Relaxed structures from a DFT study of Cu on Ge's site in Ge (Fd-3m)

They can include metastable forms and reference structures, such as a clean host or a free molecule. Learned potentials proposed many of the starting structures, and made any amorphous part.

A periodic cell (CuGe215, charge -1, net moment 2 μB), relaxed in HSE06:
216
Lattice="-16.9712 0.0001 0 -0.0001 16.9732 0 0 0 -16.9735" pbc="T T T"
Ge -16.266 0.703 -16.269
Ge -10.606 0.709 -16.266
Ge -4.947 0.705 -16.267
Ge -13.438 3.539 -16.267
Ge -7.779 3.536 -16.266
Ge -2.118 3.541 -16.269
Ge -16.265 6.388 -16.268
Ge -10.609 6.368 -16.267
Ge -4.948 6.367 -16.271
Ge -13.457 9.196 -16.268
Ge -7.773 9.197 -16.269
Ge -2.052 9.263 -16.332
Ge -16.333 11.955 -16.332
Ge -10.612 12.02 -16.269
Ge -4.927 12.022 -16.268
Ge -7.775 14.849 -16.267
Ge -2.119 14.83 -16.268
Ge -13.437 14.851 -16.271
Ge -12.023 2.123 -14.854
Ge -6.362 2.122 -14.854
Ge -0.707 2.122 -14.855
Ge -14.856 4.959 -14.858
Ge -9.193 4.953 -14.854
Ge -3.534 4.956 -14.853
Ge -12.029 7.786 -14.859
Ge -6.359 7.781 -14.853
Ge -0.736 7.799 -14.87
Ge -14.869 10.638 -14.871
Ge -9.192 10.609 -14.855
Ge -3.516 10.58 -14.871
Ge -12.026 13.436 -14.853
Ge -6.356 13.431 -14.858
Ge -0.678 13.419 -14.87
Ge -14.851 16.262 -14.853
Ge -9.192 16.265 -14.854
Ge -3.529 16.259 -14.858
Ge -16.265 9.196 -13.459
Ge -2.12 12.022 -13.459
Ge -13.437 0.707 -13.439
Ge -7.777 0.706 -13.439
Ge -2.12 0.705 -13.441
Ge -16.264 3.539 -13.441
Ge -10.608 3.538 -13.439
Ge -4.948 3.537 -13.439
Ge -13.439 6.369 -13.441
Ge -7.778 6.367 -13.439
Ge -2.117 6.366 -13.438
Ge -10.609 9.195 -13.441
Ge -4.949 9.199 -13.438
Ge -13.436 12.019 -13.438
Ge -7.775 12.023 -13.441
Ge -4.946 14.848 -13.441
Ge -16.268 14.852 -13.438
Ge -10.607 14.851 -13.439
Ge -14.851 2.123 -12.025
Ge -9.192 2.122 -12.025
Ge -3.534 2.122 -12.025
Ge -0.707 4.95 -12.022
Ge -12.023 4.954 -12.026
Ge -6.362 4.953 -12.025
Ge -14.855 7.786 -12.03
Ge -9.193 7.781 -12.025
Ge -3.534 7.781 -12.027
Ge -12.02 10.609 -12.022
Ge -6.365 10.609 -12.022
Ge -0.707 10.609 -12.037
Ge -14.851 13.437 -12.027
Ge -9.192 13.436 -12.025
Ge -3.529 13.432 -12.03
Ge -12.023 16.265 -12.025
Ge -6.361 16.264 -12.026
Ge -0.707 16.268 -12.022
Ge -16.263 0.709 -10.608
Ge -10.607 0.707 -10.609
Ge -4.948 0.706 -10.61
Ge -13.436 3.538 -10.61
Ge -7.777 3.537 -10.609
Ge -2.121 3.535 -10.608
Ge -16.264 6.368 -10.611
Ge -10.608 6.367 -10.61
Ge -4.948 6.367 -10.609
Ge -13.438 9.195 -10.611
Ge -7.779 9.194 -10.608
Ge -2.118 9.197 -10.613
Ge -16.266 12.021 -10.613
Ge -10.605 12.023 -10.608
Ge -4.947 12.023 -10.611
Ge -2.121 14.849 -10.611
Ge -13.437 14.851 -10.609
Ge -7.777 14.851 -10.61
Ge -12.022 2.122 -9.194
Ge -6.362 2.122 -9.194
Ge -0.707 2.122 -9.194
Ge -14.851 4.953 -9.195
Ge -9.192 4.953 -9.194
Ge -3.534 4.953 -9.194
Ge -12.022 7.781 -9.195
Ge -6.362 7.781 -9.194
Ge -0.707 7.782 -9.194
Ge -14.852 10.609 -9.194
Ge -9.192 10.609 -9.194
Ge -3.533 10.609 -9.194
Ge -12.022 13.436 -9.194
Ge -6.362 13.436 -9.195
Ge -0.707 13.435 -9.194
Ge -14.851 16.265 -9.194
Ge -9.192 16.265 -9.194
Ge -3.534 16.265 -9.195
Ge -13.436 0.707 -7.778
Ge -7.777 0.707 -7.779
Ge -2.121 0.709 -7.781
Ge -16.263 3.535 -7.781
Ge -10.607 3.537 -7.779
Ge -4.948 3.538 -7.778
Ge -13.437 6.367 -7.78
Ge -7.777 6.367 -7.778
Ge -2.12 6.368 -7.777
Ge -16.266 9.197 -7.775
Ge -10.605 9.194 -7.781
Ge -4.947 9.195 -7.777
Ge -13.438 12.023 -7.777
Ge -7.779 12.023 -7.781
Ge -2.118 12.02 -7.775
Ge -16.264 14.85 -7.777
Ge -10.608 14.851 -7.778
Ge -4.948 14.851 -7.779
Ge -14.851 2.122 -6.363
Ge -9.192 2.122 -6.364
Ge -3.534 2.123 -6.363
Ge -0.706 4.95 -6.367
Ge -12.023 4.953 -6.363
Ge -6.361 4.953 -6.363
Ge -14.85 7.781 -6.361
Ge -9.192 7.781 -6.363
Ge -3.529 7.786 -6.358
Ge -12.02 10.609 -6.367
Ge -6.365 10.609 -6.366
Ge -0.707 10.609 -6.352
Ge -14.855 13.432 -6.358
Ge -9.193 13.436 -6.363
Ge -3.534 13.436 -6.361
Ge -12.023 16.264 -6.363
Ge -6.362 16.265 -6.363
Ge -0.707 16.268 -6.367
Ge -16.268 6.366 -4.951
Ge -13.436 9.199 -4.95
Ge -4.949 12.019 -4.95
Ge -2.116 14.851 -4.95
Ge -16.264 0.705 -4.948
Ge -10.608 0.707 -4.95
Ge -4.948 0.707 -4.949
Ge -13.437 3.537 -4.949
Ge -7.777 3.538 -4.95
Ge -2.12 3.539 -4.948
Ge -10.607 6.367 -4.949
Ge -4.946 6.369 -4.947
Ge -7.775 9.195 -4.948
Ge -2.12 9.196 -4.93
Ge -16.265 12.022 -4.93
Ge -10.609 12.023 -4.948
Ge -13.439 14.849 -4.947
Ge -7.778 14.851 -4.949
Ge -12.023 2.122 -3.535
Ge -6.362 2.123 -3.535
Ge -0.707 2.122 -3.534
Ge -14.851 4.956 -3.535
Ge -9.192 4.953 -3.535
Ge -3.529 4.959 -3.53
Ge -12.025 7.781 -3.535
Ge -6.356 7.786 -3.53
Ge -0.678 7.799 -3.518
Ge -14.869 10.58 -3.518
Ge -9.192 10.609 -3.534
Ge -3.516 10.638 -3.518
Ge -12.029 13.431 -3.53
Ge -6.359 13.436 -3.535
Ge -0.736 13.418 -3.518
Ge -14.856 16.259 -3.53
Ge -9.193 16.265 -3.535
Ge -3.534 16.262 -3.535
Ge -13.438 0.705 -2.121
Ge -7.779 0.709 -2.122
Ge -2.118 0.703 -2.119
Ge -16.266 3.542 -2.119
Ge -10.606 3.536 -2.122
Ge -4.947 3.539 -2.121
Ge -13.437 6.367 -2.117
Ge -7.775 6.368 -2.121
Ge -2.119 6.387 -2.121
Ge -10.612 9.197 -2.119
Ge -4.927 9.196 -2.12
Ge -16.333 9.263 -2.056
Ge -13.457 12.022 -2.12
Ge -7.773 12.02 -2.119
Ge -2.052 11.954 -2.056
Ge -16.265 14.83 -2.12
Ge -10.609 14.849 -2.121
Ge -4.948 14.851 -2.117
Ge -14.852 2.122 -0.708
Ge -9.192 2.122 -0.708
Ge -3.533 2.122 -0.708
Ge -12.02 4.95 -0.708
Ge -6.365 4.95 -0.707
Ge -0.707 4.965 -0.707
Ge -14.87 7.801 -0.737
Ge -9.192 7.783 -0.708
Ge -3.515 7.8 -0.678
Ge -12.035 10.609 -0.708
Ge -6.35 10.609 -0.708
Cu -0.707 10.609 -0.707
Ge -14.87 13.417 -0.678
Ge -9.192 13.435 -0.708
Ge -3.515 13.417 -0.737
Ge -12.02 16.267 -0.707
Ge -6.365 16.267 -0.708
Ge -0.707 16.252 -0.707

A periodic cell (CuGe215, net moment 1 μB), relaxed in HSE06:
216
Lattice="-16.9712 0.0001 0 -0.0001 16.9732 0 0 0 -16.9735" pbc="T T T"
Ge -16.269 0.699 -16.271
Ge -10.614 0.709 -16.266
Ge -4.939 0.698 -16.269
Ge -13.446 3.546 -16.269
Ge -7.772 3.535 -16.266
Ge -2.117 3.545 -16.271
Ge -16.274 6.41 -16.276
Ge -10.605 6.362 -16.267
Ge -4.939 6.385 -16.269
Ge -13.437 9.194 -16.26
Ge -7.778 9.195 -16.268
Ge -2.097 9.336 -16.289
Ge -16.287 11.882 -16.288
Ge -10.607 12.022 -16.268
Ge -4.948 12.023 -16.26
Ge -13.446 14.832 -16.269
Ge -2.111 14.807 -16.276
Ge -7.78 14.855 -16.267
Ge -12.031 2.125 -14.856
Ge -6.355 2.118 -14.856
Ge -0.707 2.122 -14.858
Ge -9.191 4.945 -14.854
Ge -14.862 4.973 -14.864
Ge -3.53 4.964 -14.857
Ge -12.018 7.777 -14.853
Ge -6.366 7.781 -14.851
Ge -0.733 7.835 -14.88
Ge -9.193 10.608 -14.853
Ge -12.019 13.436 -14.851
Ge -6.368 13.44 -14.853
Ge -0.682 13.381 -14.88
Ge -3.524 16.244 -14.864
Ge -14.856 16.253 -14.858
Ge -9.194 16.272 -14.854
Ge -14.82 10.617 -14.821
Ge -3.565 10.599 -14.822
Ge -13.441 0.705 -13.443
Ge -7.775 0.71 -13.439
Ge -2.118 0.698 -13.448
Ge -16.267 3.546 -13.448
Ge -10.611 3.534 -13.439
Ge -4.944 3.539 -13.443
Ge -13.438 6.368 -13.44
Ge -7.781 6.36 -13.438
Ge -2.119 6.385 -13.447
Ge -16.258 9.193 -13.438
Ge -10.606 9.193 -13.438
Ge -4.975 9.188 -13.412
Ge -13.411 12.029 -13.412
Ge -7.78 12.024 -13.438
Ge -2.128 12.024 -13.438
Ge -16.267 14.832 -13.447
Ge -4.947 14.849 -13.44
Ge -10.605 14.856 -13.438
Ge -14.854 2.125 -12.032
Ge -9.193 2.122 -12.024
Ge -3.531 2.118 -12.032
Ge -6.361 4.949 -12.026
Ge -12.024 4.95 -12.025
Ge -0.707 4.958 -12.03
Ge -14.851 7.777 -12.019
Ge -9.192 7.778 -12.024
Ge -3.536 7.78 -12.021
Ge -12.008 10.603 -12.01
Ge -6.377 10.614 -12.01
Ge -0.707 10.608 -12.027
Ge -14.849 13.436 -12.021
Ge -9.194 13.439 -12.024
Ge -3.535 13.44 -12.019
Ge -12.025 16.268 -12.026
Ge -6.362 16.267 -12.025
Ge -0.707 16.259 -12.03
Ge -16.264 0.709 -10.615
Ge -10.607 0.707 -10.609
Ge -4.948 0.71 -10.612
Ge -13.438 3.534 -10.612
Ge -7.778 3.537 -10.609
Ge -2.121 3.535 -10.615
Ge -16.265 6.362 -10.607
Ge -10.609 6.364 -10.61
Ge -4.949 6.36 -10.606
Ge -13.436 9.193 -10.607
Ge -7.784 9.191 -10.603
Ge -2.12 9.195 -10.608
Ge -16.266 12.022 -10.608
Ge -10.601 12.026 -10.603
Ge -4.949 12.024 -10.607
Ge -13.436 14.857 -10.606
Ge -7.776 14.853 -10.61
Ge -2.121 14.855 -10.607
Ge -12.023 2.122 -9.194
Ge -6.363 2.122 -9.194
Ge -0.707 2.122 -9.194
Ge -14.852 4.945 -9.192
Ge -3.534 4.945 -9.195
Ge -9.193 4.952 -9.194
Ge -12.022 7.778 -9.193
Ge -6.363 7.778 -9.195
Ge -0.707 7.779 -9.194
Ge -14.851 10.609 -9.194
Ge -9.193 10.608 -9.194
Ge -3.535 10.608 -9.194
Ge -12.022 13.439 -9.195
Ge -6.363 13.439 -9.193
Ge -0.707 13.438 -9.194
Ge -14.852 16.272 -9.195
Ge -9.193 16.265 -9.194
Ge -3.534 16.272 -9.192
Ge -13.437 0.71 -7.776
Ge -7.778 0.707 -7.779
Ge -2.121 0.709 -7.773
Ge -16.264 3.535 -7.772
Ge -10.607 3.537 -7.779
Ge -4.948 3.534 -7.776
Ge -13.437 6.36 -7.781
Ge -7.777 6.364 -7.777
Ge -2.121 6.362 -7.781
Ge -16.266 9.195 -7.779
Ge -10.602 9.191 -7.785
Ge -4.95 9.193 -7.781
Ge -13.436 12.024 -7.781
Ge -7.784 12.026 -7.785
Ge -2.12 12.022 -7.779
Ge -16.265 14.855 -7.781
Ge -10.609 14.853 -7.777
Ge -4.949 14.856 -7.781
Ge -14.854 2.119 -6.356
Ge -9.193 2.122 -6.363
Ge -3.531 2.125 -6.356
Ge -12.025 4.949 -6.361
Ge -6.362 4.95 -6.362
Ge -0.707 4.958 -6.357
Ge -14.849 7.781 -6.367
Ge -9.194 7.778 -6.364
Ge -3.535 7.777 -6.369
Ge -12.008 10.614 -6.378
Ge -6.377 10.603 -6.378
Ge -0.707 10.609 -6.36
Ge -14.851 13.441 -6.369
Ge -9.192 13.439 -6.364
Ge -3.536 13.436 -6.367
Ge -12.024 16.267 -6.362
Ge -6.361 16.268 -6.362
Ge -0.707 16.259 -6.357
Ge -13.411 9.189 -4.975
Ge -4.975 12.028 -4.975
Ge -16.267 0.698 -4.94
Ge -10.61 0.71 -4.948
Ge -4.944 0.705 -4.945
Ge -13.441 3.539 -4.944
Ge -7.775 3.534 -4.948
Ge -2.118 3.546 -4.94
Ge -16.267 6.385 -4.94
Ge -10.605 6.361 -4.949
Ge -4.947 6.368 -4.948
Ge -7.78 9.193 -4.95
Ge -2.128 9.193 -4.95
Ge -16.258 12.024 -4.95
Ge -10.606 12.024 -4.95
Ge -13.438 14.849 -4.948
Ge -2.119 14.832 -4.94
Ge -7.78 14.856 -4.949
Ge -14.82 10.6 -3.566
Ge -3.565 10.617 -3.566
Ge -12.031 2.118 -3.532
Ge -6.355 2.125 -3.532
Ge -0.707 2.122 -3.529
Ge -9.194 4.945 -3.534
Ge -14.856 4.964 -3.53
Ge -3.524 4.973 -3.524
Ge -12.02 7.781 -3.536
Ge -6.368 7.777 -3.535
Ge -0.682 7.836 -3.507
Ge -9.193 10.609 -3.535
Ge -12.018 13.44 -3.535
Ge -6.366 13.436 -3.537
Ge -0.732 13.382 -3.508
Ge -14.862 16.244 -3.524
Ge -9.191 16.272 -3.534
Ge -3.53 16.253 -3.53
Ge -13.446 0.698 -2.118
Ge -7.771 0.709 -2.121
Ge -2.117 0.699 -2.117
Ge -16.269 3.545 -2.117
Ge -10.614 3.535 -2.121
Ge -4.939 3.546 -2.118
Ge -13.447 6.386 -2.119
Ge -7.78 6.362 -2.121
Ge -2.112 6.409 -2.112
Ge -10.607 9.195 -2.12
Ge -4.948 9.193 -2.128
Ge -16.289 9.337 -2.1
Ge -2.097 11.881 -2.1
Ge -13.437 12.024 -2.128
Ge -7.778 12.022 -2.12
Ge -16.274 14.808 -2.112
Ge -4.939 14.831 -2.119
Ge -10.605 14.855 -2.121
Ge -14.856 2.122 -0.707
Ge -9.193 2.122 -0.707
Ge -3.529 2.122 -0.707
Ge -12.029 4.959 -0.707
Ge -6.356 4.959 -0.707
Ge -0.707 4.973 -0.707
Ge -14.88 7.837 -0.732
Ge -9.193 7.779 -0.707
Ge -3.506 7.836 -0.681
Ge -12.026 10.609 -0.707
Ge -6.359 10.608 -0.707
Cu -0.707 10.609 -0.706
Ge -14.88 13.381 -0.682
Ge -9.193 13.438 -0.707
Ge -3.505 13.38 -0.733
Ge -0.707 16.244 -0.707
Ge -12.029 16.258 -0.707
Ge -6.356 16.258 -0.707

A periodic cell (CuGe215, charge -1, net moment 2 μB), relaxed in HSE06:
216
Lattice="-16.9712 0.0001 0 -0.0001 16.9732 0 0 0 -16.9735" pbc="T T T"
Ge -16.267 0.703 -16.269
Ge -10.606 0.709 -16.266
Ge -4.947 0.705 -16.267
Ge -13.439 3.539 -16.267
Ge -7.78 3.535 -16.266
Ge -2.119 3.541 -16.269
Ge -16.266 6.388 -16.268
Ge -10.609 6.368 -16.267
Ge -4.951 6.364 -16.271
Ge -13.455 9.195 -16.267
Ge -7.774 9.197 -16.269
Ge -2.061 9.263 -16.34
Ge -16.325 11.954 -16.34
Ge -10.611 12.02 -16.269
Ge -4.931 12.022 -16.267
Ge -7.777 14.85 -16.267
Ge -2.12 14.83 -16.268
Ge -13.434 14.853 -16.271
Ge -12.024 2.122 -14.853
Ge -6.362 2.121 -14.853
Ge -0.707 2.122 -14.855
Ge -14.857 4.959 -14.858
Ge -9.193 4.952 -14.853
Ge -3.535 4.955 -14.853
Ge -12.027 7.785 -14.857
Ge -6.361 7.78 -14.853
Ge -0.737 7.803 -14.876
Ge -14.867 10.638 -14.872
Ge -9.193 10.609 -14.854
Ge -3.519 10.58 -14.872
Ge -12.025 13.437 -14.853
Ge -6.358 13.432 -14.857
Ge -0.677 13.414 -14.876
Ge -14.851 16.262 -14.853
Ge -9.193 16.265 -14.853
Ge -3.529 16.258 -14.858
Ge -16.266 9.196 -13.461
Ge -2.12 12.021 -13.461
Ge -13.438 0.707 -13.439
Ge -7.777 0.706 -13.439
Ge -2.121 0.705 -13.44
Ge -16.265 3.539 -13.44
Ge -10.609 3.538 -13.439
Ge -4.948 3.537 -13.439
Ge -13.439 6.369 -13.441
Ge -7.778 6.366 -13.439
Ge -2.116 6.368 -13.441
Ge -10.609 9.195 -13.44
Ge -4.95 9.198 -13.438
Ge -13.436 12.019 -13.438
Ge -7.777 12.023 -13.44
Ge -16.269 14.849 -13.441
Ge -4.946 14.848 -13.441
Ge -10.607 14.851 -13.439
Ge -14.851 2.122 -12.025
Ge -9.193 2.122 -12.025
Ge -3.534 2.121 -12.025
Ge -12.024 4.953 -12.025
Ge -6.362 4.952 -12.025
Ge -0.708 4.951 -12.023
Ge -14.857 7.786 -12.032
Ge -9.193 7.781 -12.024
Ge -3.534 7.781 -12.028
Ge -12.02 10.609 -12.022
Ge -6.366 10.608 -12.022
Ge -0.707 10.608 -12.038
Ge -14.851 13.436 -12.028
Ge -9.193 13.436 -12.024
Ge -3.529 13.431 -12.032
Ge -12.023 16.265 -12.025
Ge -6.362 16.264 -12.025
Ge -0.707 16.266 -12.023
Ge -16.264 0.708 -10.608
Ge -10.608 0.707 -10.609
Ge -4.949 0.706 -10.61
Ge -13.437 3.538 -10.61
Ge -7.778 3.537 -10.609
Ge -2.121 3.536 -10.608
Ge -16.265 6.369 -10.612
Ge -10.609 6.366 -10.61
Ge -4.948 6.367 -10.609
Ge -13.439 9.195 -10.612
Ge -7.779 9.194 -10.607
Ge -2.118 9.197 -10.614
Ge -16.267 12.02 -10.614
Ge -10.606 12.023 -10.607
Ge -4.946 12.022 -10.612
Ge -2.121 14.849 -10.612
Ge -13.438 14.85 -10.609
Ge -7.777 14.851 -10.61
Ge -12.023 2.122 -9.194
Ge -6.363 2.122 -9.194
Ge -0.707 2.122 -9.194
Ge -14.852 4.953 -9.195
Ge -9.193 4.952 -9.194
Ge -3.534 4.953 -9.193
Ge -12.024 7.781 -9.195
Ge -6.362 7.781 -9.193
Ge -0.707 7.783 -9.194
Ge -14.853 10.609 -9.194
Ge -9.193 10.609 -9.194
Ge -3.533 10.608 -9.194
Ge -12.024 13.436 -9.193
Ge -6.362 13.436 -9.195
Ge -0.707 13.434 -9.194
Ge -14.852 16.264 -9.193
Ge -9.193 16.265 -9.194
Ge -3.534 16.264 -9.195
Ge -13.437 0.706 -7.779
Ge -7.778 0.707 -7.779
Ge -2.121 0.708 -7.78
Ge -16.264 3.536 -7.78
Ge -10.608 3.537 -7.779
Ge -4.949 3.538 -7.779
Ge -13.438 6.367 -7.779
Ge -7.777 6.366 -7.779
Ge -2.121 6.368 -7.776
Ge -16.267 9.197 -7.774
Ge -10.606 9.194 -7.781
Ge -4.947 9.195 -7.776
Ge -13.439 12.022 -7.776
Ge -7.779 12.023 -7.781
Ge -2.118 12.02 -7.774
Ge -16.265 14.849 -7.776
Ge -10.609 14.851 -7.779
Ge -4.948 14.85 -7.779
Ge -14.851 2.122 -6.364
Ge -9.193 2.122 -6.364
Ge -3.534 2.122 -6.364
Ge -12.023 4.953 -6.364
Ge -6.362 4.953 -6.363
Ge -0.706 4.951 -6.365
Ge -14.851 7.781 -6.36
Ge -9.193 7.781 -6.364
Ge -3.529 7.786 -6.357
Ge -12.02 10.608 -6.366
Ge -6.365 10.609 -6.366
Ge -0.707 10.609 -6.35
Ge -14.857 13.431 -6.356
Ge -9.193 13.436 -6.364
Ge -3.534 13.436 -6.36
Ge -12.024 16.264 -6.363
Ge -6.362 16.265 -6.364
Ge -0.708 16.266 -6.365
Ge -16.265 0.705 -4.948
Ge -10.609 0.706 -4.95
Ge -4.948 0.707 -4.949
Ge -13.438 3.537 -4.949
Ge -7.777 3.537 -4.95
Ge -2.121 3.539 -4.948
Ge -16.269 6.368 -4.947
Ge -10.607 6.367 -4.95
Ge -4.946 6.369 -4.947
Ge -13.436 9.198 -4.95
Ge -7.777 9.195 -4.949
Ge -2.12 9.196 -4.927
Ge -16.266 12.021 -4.927
Ge -10.609 12.023 -4.949
Ge -4.95 12.019 -4.95
Ge -13.439 14.848 -4.947
Ge -2.116 14.849 -4.948
Ge -7.778 14.851 -4.95
Ge -12.024 2.121 -3.535
Ge -6.362 2.122 -3.535
Ge -0.707 2.122 -3.534
Ge -14.851 4.956 -3.535
Ge -9.193 4.952 -3.535
Ge -3.529 4.959 -3.53
Ge -12.025 7.781 -3.535
Ge -6.358 7.785 -3.531
Ge -0.677 7.803 -3.512
Ge -14.867 10.58 -3.516
Ge -9.193 10.609 -3.534
Ge -3.518 10.637 -3.516
Ge -12.027 13.432 -3.531
Ge -6.361 13.437 -3.535
Ge -0.738 13.414 -3.512
Ge -14.857 16.258 -3.53
Ge -9.193 16.265 -3.535
Ge -3.535 16.262 -3.535
Ge -13.439 0.705 -2.121
Ge -7.78 0.709 -2.122
Ge -2.118 0.702 -2.119
Ge -16.267 3.541 -2.119
Ge -10.606 3.535 -2.122
Ge -4.947 3.539 -2.121
Ge -13.434 6.365 -2.117
Ge -7.777 6.368 -2.121
Ge -2.12 6.387 -2.12
Ge -10.611 9.197 -2.119
Ge -4.931 9.195 -2.121
Ge -13.455 12.022 -2.121
Ge -7.774 12.02 -2.119
Ge -16.266 14.83 -2.12
Ge -10.609 14.85 -2.121
Ge -4.951 14.853 -2.117
Ge -16.325 9.264 -2.048
Ge -2.06 11.954 -2.048
Ge -14.853 2.122 -0.707
Ge -9.193 2.122 -0.707
Ge -3.533 2.122 -0.707
Ge -12.019 4.949 -0.707
Ge -6.366 4.949 -0.708
Ge -0.707 4.965 -0.707
Ge -14.865 7.797 -0.736
Ge -9.193 7.782 -0.707
Ge -3.521 7.796 -0.679
Ge -12.034 10.609 -0.707
Ge -6.351 10.609 -0.707
Cu -0.708 10.608 -0.707
Ge -14.865 13.421 -0.679
Ge -9.193 13.435 -0.707
Ge -3.521 13.42 -0.735
Ge -12.019 16.268 -0.707
Ge -6.366 16.268 -0.707
Ge -0.707 16.252 -0.707
